Relaxed structures: Pmmn Ag3Sn(100) on Fm-3m MgS(100)

3 cells of Ag3Sn(100) on 7 of MgS(100), with [011] along [01-3]; the film is strained by +4.2% and −3.4% in the plane and −0.2% along its normal. The learned potential PET-MAD placed the film on the substrate, for up to three pairs of terminations. DFT then relaxed up to 6 Å on each side of the interface, with the rest of the substrate held and the rest of the film rigid, and the same atoms of each slab alone.

The interface (45 Ag, 49 Mg, 49 S and 15 Sn atoms), relaxed in r2SCAN+rVV10:
158
Lattice="3.6629 7.3259 0 -10.9889 3.6629 0 0 0 43.2" pbc="T T F"
S -1.833 1.828 7.433
S -9.159 5.491 7.433
S -5.496 5.491 7.433
S -1.833 5.491 7.433
S 1.83 5.491 7.433
S -5.496 9.153 7.433
S -1.833 9.153 7.433
Mg -7.329 3.662 7.616
Mg -3.666 3.662 7.616
Mg -0.003 3.662 7.616
Mg -7.329 7.325 7.616
Mg -3.666 7.325 7.616
Mg -0.003 7.325 7.616
Mg 3.66 7.325 7.616
Mg -1.832 1.83 10.044
Mg -9.158 5.494 10.044
Mg -5.495 5.494 10.044
Mg -1.832 5.494 10.044
Mg 1.831 5.493 10.044
Mg -5.495 9.156 10.044
Mg -1.832 9.156 10.044
S -7.327 3.66 10.124
S -3.664 3.66 10.124
S -0.001 3.66 10.124
S -7.327 7.323 10.124
S -3.664 7.323 10.124
S -0.001 7.323 10.124
S 3.662 7.323 10.124
Mg 0 0 12.688
S -5.494 1.832 12.688
S -1.832 1.831 12.688
Mg -7.326 3.663 12.688
Mg -3.663 3.663 12.688
Mg 0 3.663 12.688
S -9.157 5.494 12.688
S -5.494 5.494 12.688
S -1.832 5.494 12.688
S 1.832 5.494 12.688
Mg -7.326 7.326 12.688
Mg -3.663 7.326 12.688
Mg 0 7.326 12.688
S -5.494 9.157 12.688
S 0 0 15.278
Mg -5.494 1.832 15.278
Mg -1.832 1.831 15.278
S -7.326 3.663 15.278
S -3.663 3.663 15.278
S 0 3.663 15.278
Mg -9.157 5.494 15.278
Mg -5.494 5.494 15.278
Mg -1.832 5.494 15.278
Mg 1.832 5.494 15.278
S -7.326 7.326 15.278
S -3.663 7.326 15.278
S 0 7.326 15.278
Mg -5.494 9.157 15.278
Mg 0 0 17.868
S -5.494 1.832 17.868
S -1.832 1.831 17.868
Mg -7.326 3.663 17.868
Mg -3.663 3.663 17.868
Mg 0 3.663 17.868
S -9.157 5.494 17.868
S -5.494 5.494 17.868
S -1.832 5.494 17.868
S 1.832 5.494 17.868
Mg -7.326 7.326 17.868
Mg -3.663 7.326 17.868
Mg 0 7.326 17.868
S -5.494 9.157 17.868
S 0.005 0.007 20.45
S -0.005 3.655 20.449
Mg 1.832 5.494 20.438
S -7.33 7.315 20.439
S 0.004 7.336 20.437
Mg -5.494 1.835 20.491
Mg -1.833 1.828 20.489
S -7.326 3.663 20.474
S -3.663 3.661 20.471
Mg -9.157 5.498 20.492
Mg -5.495 5.489 20.487
Mg -1.83 5.499 20.481
S -3.663 7.326 20.457
Mg -5.497 9.151 20.483
Mg -10.975 3.661 22.999
Mg -7.333 3.661 23.045
Mg -3.657 3.663 23.04
Mg -0.017 3.668 22.999
S -1.809 5.514 23.043
S 1.831 5.496 22.994
Mg -7.322 7.315 22.986
Mg -3.662 7.324 23.017
Mg -0.005 7.333 22.981
S -5.52 9.136 23.047
S -1.828 1.808 23.123
S -9.166 5.52 23.122
S -5.5 5.495 23.105
S -1.822 9.152 23.116
Sn 1.869 5.494 25.936
Ag -2.353 1.167 26.002
Ag -5.09 2.131 25.997
Ag -5.764 5.285 25.968
Ag -8.545 6.148 26.015
Sn -7.893 3.049 26.146
Sn -3.036 4.315 26.144
Ag -0.848 6.421 26.096
Ag -6.356 8.282 26.07
Ag -0.262 3.446 26.211
Ag -10.622 3.91 26.213
Ag -3.616 7.331 26.228
Sn -6.756 6.557 28.432
Sn -0.637 1.705 28.502
Ag -3.411 2.584 28.462
Ag -6.129 3.527 28.467
Ag 1.469 3.847 28.523
Ag -8.899 4.441 28.506
Ag -4.067 5.599 28.529
Ag 0.863 6.843 28.471
Sn -1.843 7.842 28.503
Ag -4.672 8.74 28.522
Ag -1.296 4.785 28.555
Ag -7.4 9.606 28.571
Ag -2.33 1.244 30.906
Ag -5.057 2.192 30.906
Sn -7.851 3.067 30.906
Ag -0.173 3.412 30.906
Ag -10.562 4.02 30.907
Sn -2.967 4.288 30.906
Ag -5.678 5.241 30.907
Sn 1.917 5.509 30.906
Ag -8.435 6.128 30.906
Ag -0.794 6.462 30.907
Ag -3.551 7.349 30.906
Ag -6.278 8.296 30.906
Sn -0.601 1.737 33.288
Ag -3.398 2.675 33.307
Ag -6.16 3.534 33.289
Ag 1.486 3.896 33.307
Ag -8.868 4.391 33.296
Ag -1.277 4.755 33.289
Ag -3.984 5.612 33.296
Sn -6.706 6.621 33.288
Ag 0.9 6.833 33.296
Sn -1.822 7.842 33.288
Ag -4.619 8.78 33.307
Ag -7.381 9.639 33.289
Ag -2.364 1.226 35.614
Ag -5.098 2.208 35.638
Ag -0.214 3.429 35.638
Ag -10.571 3.969 35.615
Ag -5.687 5.19 35.615
Ag -8.469 6.109 35.614
Ag -0.803 6.411 35.615
Ag -3.585 7.33 35.614
Ag -6.319 8.313 35.638
Sn -7.86 3.065 35.905
Sn -2.976 4.286 35.905
Sn 1.908 5.507 35.905

The strained slab of Pmmn Ag3Sn(100) alone (45 Ag and 15 Sn atoms), relaxed in r2SCAN+rVV10:
60
Lattice="3.6629 7.3259 0 -10.9889 3.6629 0 0 0 23.04" pbc="T T F"
Sn -7.981 3.029 6.577
Sn -3.097 4.253 6.577
Sn 1.787 5.474 6.577
Ag -5.194 2.163 6.745
Ag -0.31 3.386 6.745
Ag -10.69 3.929 6.742
Ag -5.806 5.151 6.743
Ag -0.921 6.375 6.742
Ag -6.416 8.266 6.746
Ag -2.448 1.189 6.765
Ag -8.555 6.07 6.768
Ag -3.67 7.291 6.765
Sn -0.638 1.694 9.1
Ag -3.448 2.637 9.101
Ag -6.207 3.502 9.142
Ag 1.434 3.862 9.1
Ag -8.938 4.351 9.098
Ag -1.324 4.726 9.141
Ag -4.055 5.576 9.099
Sn -6.746 6.576 9.101
Ag 0.831 6.801 9.099
Sn -1.861 7.798 9.101
Ag -4.67 8.739 9.101
Ag -7.428 9.607 9.142
Ag -2.371 1.223 11.518
Ag -5.098 2.171 11.518
Sn -7.891 3.047 11.518
Ag -0.214 3.392 11.518
Ag -10.602 4 11.519
Sn -3.007 4.268 11.518
Ag -5.718 5.221 11.519
Sn 1.877 5.489 11.518
Ag -8.476 6.107 11.518
Ag -0.834 6.442 11.519
Ag -3.592 7.328 11.518
Ag -6.319 8.276 11.518
Sn -0.641 1.717 13.9
Ag -3.439 2.654 13.919
Ag -6.201 3.514 13.901
Ag 1.446 3.875 13.919
Ag -8.908 4.371 13.908
Ag -1.317 4.735 13.901
Ag -4.024 5.592 13.908
Sn -6.746 6.6 13.9
Ag 0.86 6.813 13.908
Sn -1.862 7.821 13.9
Ag -4.66 8.759 13.919
Ag -7.422 9.619 13.901
Ag -2.404 1.205 16.226
Ag -5.139 2.188 16.25
Ag -0.255 3.409 16.25
Ag -10.611 3.949 16.227
Ag -5.727 5.17 16.227
Ag -8.509 6.089 16.226
Ag -0.843 6.391 16.227
Ag -3.625 7.31 16.226
Ag -6.36 8.293 16.25
Sn -7.901 3.045 16.517
Sn -3.017 4.266 16.517
Sn 1.867 5.486 16.517
